Relaxed surfaces of NiMgTa4O12 (Cmmm)

Miller indices refer to the conventional cell with roughly a = 6.7 Å, b = 6.7 Å, c = 9.1 Å. A slab's termination, or an adsorbate's site, needn't be the most stable one. Unless it was free, the lattice is the bulk crystal's, which may come from another functional.

A (100) slab (8 Mg, 8 Ni, 96 O and 32 Ta atoms), relaxed in r2SCAN:
144
Lattice="11.3319 0 0 -3.4082 10.8073 0 0 0 27.5876" pbc="T T F"
O 4.364 0.954 7.388
O 1.98 2.701 7.355
O -0.403 4.449 7.388
O 8.326 6.358 7.388
O 5.942 8.105 7.355
O 3.559 9.852 7.388
Mg 5.665 -0.001 8.506
Ta 3.225 1.789 8.492
Ta 0.737 3.614 8.492
Mg -1.705 5.403 8.506
Ta 7.187 7.193 8.492
Ta 4.699 9.017 8.492
O 2.067 0.08 8.641
O -0.545 1.995 8.641
O 4.506 3.407 8.641
O 1.894 5.323 8.641
O 6.029 5.483 8.641
O 3.416 7.399 8.641
O 8.468 8.811 8.641
O 5.856 10.726 8.641
O 6.924 1.716 8.664
O 8.37 3.687 8.665
O -0.446 7.119 8.664
O 1 9.091 8.665
Ni 0 -0.001 8.96
Ta 8.898 1.784 9.009
Ta 6.395 3.619 9.009
Ni 3.961 5.403 8.96
Ta 1.528 7.187 9.009
Ta -0.975 9.023 9.009
O 1.98 2.701 9.937
O 5.942 8.105 9.937
O 4.37 0.95 10.058
O -0.409 4.453 10.058
O 8.332 6.353 10.058
O 3.553 9.857 10.058
O 8.899 1.783 10.846
O 6.394 3.619 10.846
O 1.528 7.187 10.846
O -0.976 9.023 10.846
O 0 0 10.94
O 3.962 5.403 10.94
Ta 4.42 0.913 11.938
Ni 1.981 2.702 11.89
Ta -0.458 4.49 11.938
Ta 8.382 6.317 11.938
Ni 5.943 8.105 11.89
Ta 3.503 9.893 11.938
O 2.458 0.641 12.088
O 6.414 1.021 12.082
O -0.127 2.537 12.088
O 4.089 2.866 12.089
O 8.879 4.383 12.082
O 1.504 4.762 12.089
O 6.419 6.045 12.088
O -0.956 6.424 12.082
O 3.834 7.94 12.088
O 8.051 8.27 12.089
O 1.509 9.786 12.082
O 5.466 10.165 12.089
Ta 10.111 0.895 12.286
Mg 7.647 2.702 12.309
Ta 5.183 4.508 12.286
Ta 2.741 6.299 12.286
Mg 0.277 8.105 12.309
Ta -2.187 9.912 12.286
O 0 0 13.516
O 8.953 1.745 13.535
O 6.341 3.659 13.536
O 3.962 5.404 13.516
O 1.583 7.148 13.536
O -1.029 9.063 13.535
O 4.36 0.957 14.052
O 1.981 2.702 14.072
O -0.398 4.446 14.052
O 8.322 6.361 14.052
O 5.943 8.105 14.072
O 3.563 9.85 14.052
Mg 5.666 0 15.278
Ta 3.202 1.807 15.301
Ta 0.76 3.597 15.301
Mg -1.704 5.404 15.278
Ta 7.164 7.211 15.301
Ta 4.722 9.001 15.301
O 2.108 0.165 15.499
O 6.899 1.681 15.506
O -0.477 2.06 15.499
O 4.439 3.344 15.499
O 8.395 3.723 15.506
O 1.854 5.239 15.499
O 6.07 5.569 15.499
O -0.471 7.085 15.506
O 3.485 7.464 15.499
O 8.401 8.747 15.499
O 1.025 9.126 15.506
O 5.816 10.643 15.499
Ta 8.893 1.789 15.649
Ta 6.401 3.616 15.649
Ta 1.523 7.192 15.649
Ta -0.969 9.019 15.649
Ni 0 0 15.697
Ni 3.962 5.404 15.697
O 1.981 2.702 16.648
O 5.943 8.106 16.648
O 4.414 0.919 16.742
O -0.452 4.486 16.742
O 8.376 6.322 16.742
O 3.51 9.89 16.742
O 8.943 1.752 17.529
O 6.351 3.652 17.529
O 1.573 7.156 17.529
O -1.019 9.056 17.529
O 0.001 0.001 17.651
O 3.962 5.404 17.651
Ta 4.415 0.918 18.578
Ni 1.981 2.702 18.628
Ta -0.452 4.486 18.578
Ta 8.377 6.322 18.578
Ni 5.943 8.106 18.628
Ta 3.51 9.89 18.578
O 2.526 0.707 18.946
O 6.389 0.986 18.924
O -0.086 2.622 18.946
O 4.049 2.783 18.947
O 8.905 4.418 18.923
O 1.436 4.698 18.947
O 6.488 6.11 18.946
O -0.981 6.39 18.924
O 3.876 8.026 18.946
O 8.01 8.187 18.947
O 1.535 9.822 18.923
O 5.398 10.102 18.947
Ta 10.088 0.912 19.095
Mg 7.647 2.703 19.081
Ta 5.206 4.492 19.095
Ta 2.718 6.316 19.095
Mg 0.277 8.106 19.081
Ta -2.164 9.896 19.095
O 0 0.001 20.232
O 8.949 1.748 20.2
O 6.345 3.657 20.2
O 3.962 5.404 20.232
O 1.579 7.151 20.2
O -1.025 9.06 20.2

A (010) slab (8 Mg, 8 Ni, 96 O and 32 Ta atoms), relaxed in r2SCAN:
144
Lattice="11.3103 0 0 -3.458 10.7687 0 0 0 27.6689" pbc="T T F"
O 5.655 0 7.339
O -1.729 5.384 7.339
O 3.218 1.776 7.426
O 0.707 3.607 7.426
O 7.144 7.161 7.426
O 4.634 8.991 7.426
Ta 4.4 0.915 8.479
Ta -0.474 4.469 8.479
Ta 8.326 6.299 8.479
Ta 3.452 9.853 8.479
O 8.182 0.697 8.646
O 5.546 2.619 8.646
Ni 1.963 2.692 8.629
O 9.69 2.765 8.647
O 7.054 4.687 8.646
O 0.798 6.081 8.646
O -1.838 8.003 8.646
O 2.305 8.149 8.646
Ni 5.889 8.076 8.628
O -0.33 10.071 8.647
O 0.724 0.992 8.686
O 3.202 4.392 8.686
O 4.65 6.377 8.685
O 7.128 9.776 8.685
Ta 10.064 0.909 9.025
Mg 7.618 2.692 8.999
Ta 5.172 4.475 9.025
Ta 2.68 6.293 9.025
Mg 0.234 8.076 8.999
Ta -2.212 9.86 9.025
O 5.655 0 9.903
O -1.729 5.384 9.903
O 3.275 1.735 10.095
O 0.65 3.649 10.095
O 7.202 7.119 10.095
O 4.577 9.033 10.095
O 10.048 0.92 10.866
O 5.188 4.464 10.866
O 2.664 6.304 10.866
O -2.196 9.848 10.866
O 7.618 2.692 11
O 0.234 8.076 11
Mg 5.655 0 11.877
Mg -1.729 5.384 11.877
Ta 3.2 1.79 11.977
Ta 0.726 3.594 11.977
Ta 7.126 7.174 11.977
Ta 4.652 8.979 11.977
O 7.759 0.154 12.141
O 1.211 1.661 12.108
O 5.158 2.05 12.141
O 10.078 3.334 12.141
O 2.715 3.723 12.108
O 7.477 5.23 12.141
O 0.375 5.538 12.141
O 5.137 7.045 12.108
O -2.226 7.435 12.141
O 2.694 8.718 12.141
O 6.641 9.108 12.108
O 0.093 10.614 12.141
Ni 0 0 12.284
Ta 8.852 1.792 12.338
Ta 6.384 3.592 12.338
Ni 3.926 5.384 12.284
Ta 1.468 7.177 12.338
Ta -1 8.976 12.338
O 10.03 0.934 13.574
O 7.618 2.692 13.555
O 5.207 4.451 13.574
O 2.646 6.318 13.574
O 0.234 8.076 13.555
O -2.178 9.835 13.574
O 5.655 0 14.114
O 3.243 1.758 14.095
O 0.683 3.626 14.095
O -1.729 5.384 14.114
O 7.17 7.143 14.095
O 4.609 9.01 14.095
Ta 4.421 0.9 15.331
Ta -0.495 4.485 15.331
Ta 8.347 6.284 15.331
Ta 3.431 9.869 15.331
Ni 1.963 2.692 15.385
Ni 5.889 8.077 15.385
O 8.115 0.642 15.528
O 5.514 2.538 15.528
O 9.722 2.846 15.528
O 7.122 4.743 15.528
O 0.731 6.026 15.528
O -1.87 7.923 15.528
O 2.338 8.231 15.528
O -0.262 10.127 15.528
O 0.752 1.031 15.561
O 3.174 4.353 15.561
O 4.678 6.416 15.561
O 7.1 9.738 15.561
Ta 10.073 0.902 15.692
Ta 5.163 4.482 15.691
Ta 2.689 6.286 15.691
Ta -2.221 9.867 15.692
Mg 7.618 2.692 15.792
Mg 0.234 8.077 15.792
O 5.655 0 16.669
O -1.729 5.385 16.669
O 3.225 1.772 16.803
O 0.701 3.613 16.803
O 7.151 7.157 16.803
O 4.628 8.997 16.803
O 9.998 0.957 17.574
O 5.239 4.427 17.574
O 2.614 6.342 17.574
O -2.145 9.812 17.574
O 7.618 2.692 17.766
O 0.234 8.077 17.766
Ta 3.209 1.784 18.644
Ta 0.717 3.601 18.644
Ta 7.136 7.168 18.644
Ta 4.643 8.985 18.644
Mg 5.655 0 18.67
Mg -1.729 5.385 18.67
Ni 0 0 19.04
O 7.727 0.073 19.023
O 1.239 1.7 18.983
O 5.092 1.995 19.023
O 10.145 3.39 19.022
O 2.687 3.685 18.983
O 7.51 5.311 19.022
Ni 3.926 5.385 19.04
O 0.343 5.458 19.023
O 5.166 7.084 18.983
O -2.293 7.379 19.023
O 2.761 8.774 19.022
O 6.613 9.069 18.984
O 0.126 10.696 19.022
Ta 8.873 1.777 19.19
Ta 6.364 3.607 19.19
Ta 1.489 7.162 19.19
Ta -1.021 8.992 19.19
O 10.055 0.916 20.242
O 5.182 4.47 20.242
O 2.671 6.3 20.242
O -2.202 9.854 20.242
O 7.618 2.693 20.33
O 0.234 8.077 20.33

A (110) slab (6 Mg, 6 Ni, 72 O and 24 Ta atoms), relaxed in r2SCAN with the first 48 atoms held:
108
Lattice="9.4499 0 0 -4.725 9.1388 0 0 0 28.625" pbc="T T F"
O 3.25 0 11.676
O 7.975 0 11.676
O -1.426 2.967 11.725
O 3.299 2.967 11.725
O -1.426 6.172 11.725
O 3.299 6.172 11.725
O 0.938 1.59 12.175
O 5.663 1.59 12.175
O 0.871 4.569 12.242
O 5.596 4.569 12.242
O -3.787 7.549 12.175
O 0.938 7.549 12.175
Ni 4.699 0 13.133
Ni 9.424 0 13.133
Ta -0.026 3.024 13.133
Ta 4.699 3.024 13.133
Ta -0.026 6.115 13.133
Ta 4.699 6.115 13.133
O -0.923 4.569 14.025
O 3.802 4.569 14.025
O 3.735 1.59 14.092
O 8.46 1.59 14.092
O -0.99 7.549 14.092
O 3.735 7.549 14.092
O 1.374 2.967 14.541
O 6.099 2.967 14.541
O 1.374 6.172 14.541
O 6.099 6.172 14.541
O 1.423 0 14.59
O 6.148 0 14.59
Ta 2.324 1.53 15.496
Ta 7.049 1.53 15.496
Mg 2.324 4.569 15.496
Mg 7.049 4.569 15.496
Ta -2.401 7.608 15.496
Ta 2.324 7.608 15.496
O 3.224 0 16.401
O 7.949 0 16.401
O -1.452 2.967 16.45
O 3.273 2.967 16.45
O -1.452 6.172 16.45
O 3.273 6.172 16.45
O 0.912 1.59 16.9
O 5.637 1.59 16.9
O -3.813 7.549 16.9
O 0.912 7.549 16.9
O 0.845 4.569 16.967
O 5.57 4.569 16.967
O 0.505 1.612 7.381
O 5.23 1.612 7.381
O 0.505 7.527 7.381
O 5.23 7.527 7.381
O 0.773 4.569 7.458
O 5.498 4.569 7.458
Ni 4.681 0 8.419
Ni 9.406 0 8.419
Ta 0.122 3.032 8.438
Ta 4.847 3.032 8.438
Ta 0.122 6.106 8.438
Ta 4.847 6.106 8.438
O -1.112 4.569 9.096
O 3.613 4.569 9.096
O 3.622 1.638 9.323
O 8.347 1.638 9.323
O -1.103 7.501 9.323
O 3.622 7.501 9.323
O 1.355 2.989 9.849
O 6.08 2.989 9.849
O 1.355 6.149 9.849
O 6.08 6.149 9.849
O 1.398 0 9.894
O 6.123 0 9.894
Mg -2.327 4.569 10.745
Mg 2.398 4.569 10.745
Ta 2.369 1.512 10.773
Ta 7.094 1.512 10.773
Ta -2.356 7.627 10.773
Ta 2.369 7.627 10.773
Ni 4.692 0 17.885
Ni 9.416 0 17.885
Ta -0.03 3.043 17.853
Ta 4.695 3.043 17.853
Ta -0.03 6.096 17.853
Ta 4.695 6.096 17.853
O -0.999 4.569 18.725
O 3.726 4.569 18.725
O 3.662 1.575 18.784
O 8.387 1.575 18.784
O -1.063 7.564 18.784
O 3.662 7.564 18.784
O 1.199 2.939 19.32
O 5.924 2.939 19.32
O 1.199 6.2 19.32
O 5.924 6.2 19.32
O 1.174 0 19.493
O 5.899 0 19.493
Ta 2.409 1.532 20.179
Ta 7.134 1.532 20.179
Ta -2.316 7.607 20.179
Ta 2.409 7.607 20.179
Mg 2.335 4.569 20.283
Mg 7.06 4.569 20.283
O 3.019 0 21.179
O 7.744 0 21.179
O 2.824 2.909 21.267
O 7.549 2.909 21.267
O -1.901 6.229 21.267
O 2.824 6.229 21.267

A (201) slab (8 Mg, 8 Ni, 96 O and 32 Ta atoms), relaxed in r2SCAN:
144
Lattice="10.288 0 0 4.3639 12.6704 0 0 0 27.4214" pbc="T T F"
O 6.722 1.155 6.842
O 9.122 8.284 7.138
O 1.512 3.116 7.81
O 10.223 5.375 7.825
O 3.671 9.385 7.864
O 5.744 5.16 8.037
Ta 7.73 0.881 8.21
O 9.461 1.744 8.168
Ta 10.028 7.203 8.228
O 7.691 11.49 8.156
Mg 8.344 9.698 8.276
O 12.786 11.762 8.322
O 11.779 7.924 8.39
Ta 10.086 3.573 8.62
O 6.607 8.633 8.734
O 4.235 2.094 8.796
Ta 12.322 9.9 8.758
Ni 0.039 0.022 9.139
O 10.451 10.253 9.114
Ta 2.671 2.766 9.298
Ni 2.472 6.425 9.281
Ta 4.931 9.06 9.306
O 8.397 4.034 9.37
O 3.244 4.666 9.438
O 4.241 7.185 9.437
O 1.804 0.886 9.465
O 5.335 10.991 9.497
Ta 5.142 5.37 9.633
Ta 7.155 11.925 9.813
O 6.956 1.194 9.889
O 9.223 7.456 9.87
O 10.969 3.438 10.222
O 13.187 9.645 10.315
O 8.077 10.06 10.416
O 6.79 6.126 10.537
Mg 5.149 1.803 10.579
O 5.891 3.746 10.576
O 8.893 12.463 10.569
Mg 7.354 8.08 10.661
O 9.584 0.26 10.924
O 11.814 6.576 10.964
Ta 7.611 4.444 11.13
Ta 9.778 10.765 11.141
O 3.279 2.453 11.245
O 5.513 8.781 11.227
O 11.504 11.636 11.459
O 9.36 5.332 11.623
O 10.64 9.051 11.599
O 8.468 2.709 11.691
Ta 7.812 0.872 11.778
Ta 10.033 7.153 11.848
O 4.231 5.659 11.914
O 6.373 11.982 11.851
Ni 10.311 3.569 12.158
Ni 12.478 9.88 12.164
O 6.107 1.424 12.416
O 8.324 7.786 12.425
Ta 2.628 6.192 12.584
Ta 4.738 12.561 12.575
O 0.977 1.787 12.673
O 1.88 4.357 12.713
O 3.176 8.115 12.687
O 4.056 10.671 12.675
O 7.056 4.651 13.036
O 9.182 10.969 12.959
Ta 2.741 2.608 13.07
Ta 4.921 8.953 13.06
O 8.78 0.45 13.35
O 11.007 6.841 13.405
O 3.655 0.95 13.697
O 4.489 3.334 13.723
Mg 5.198 5.302 13.711
O 5.851 7.286 13.694
O 6.656 9.668 13.725
Mg 7.31 11.652 13.709
O 11.789 10.114 14.015
O 9.652 3.834 14.07
Ta 5.404 1.676 14.35
Ta 7.586 8.002 14.36
O 5.451 12.304 14.385
O 3.326 5.986 14.462
O 7.167 2.497 14.747
O 8.452 6.284 14.745
O 9.332 8.839 14.733
O 10.628 12.598 14.707
Ta 7.77 4.394 14.845
Ta 9.88 10.762 14.836
O 2.037 2.86 15.004
O 4.183 9.168 14.995
Ni 8.121 0.715 15.262
Ni 10.318 7.074 15.256
O 8.276 11.296 15.506
Ta 10.62 3.412 15.642
O 6.135 4.973 15.569
Ta 12.763 9.802 15.572
O 9.964 1.575 15.729
O 12.156 7.903 15.821
O 13.436 11.622 15.797
O 11.292 5.318 15.961
O 4.865 1.831 16.175
O 6.994 8.174 16.193
Ta 2.73 6.189 16.279
Ta 4.897 12.51 16.29
O 8.848 4.024 16.496
O 10.982 10.378 16.457
O 2.253 0.538 16.844
Mg 2.995 2.481 16.841
Mg 5.154 8.874 16.759
O 3.614 4.491 16.851
O 5.717 10.828 16.883
O 4.43 6.895 17.004
O 9.609 7.31 17.105
O 7.463 0.846 17.199
O 1.187 3.09 17.531
O 3.284 9.499 17.55
Ta 5.353 5.029 17.607
Ta 7.365 11.585 17.787
O 7.172 5.963 17.923
O 10.035 0.251 18.049
O 6.339 3.397 17.955
O 8.267 9.77 17.983
O 9.264 12.288 17.982
Ta 5.473 1.517 18.122
Ta 7.577 7.894 18.114
Ni 10.035 10.53 18.139
Ni 8.105 4.262 18.281
O 12.344 6.702 18.305
O 3.909 2.189 18.624
Ta 10.474 7.055 18.662
O 5.9 8.321 18.686
Ta 8.346 0.711 18.801
O 11.017 9.03 19.03
O 10.009 5.192 19.098
Mg 4.163 7.256 19.144
Ta 10.702 3.403 19.21
Ta 12.768 9.751 19.192
O 8.971 2.54 19.253
O 4.815 5.463 19.265
O 6.764 11.795 19.383
O 6.631 1.167 19.611
O 8.837 7.569 19.556
O 12.573 11.579 19.595
O 3.386 8.67 20.283
O 1.423 3.13 20.578
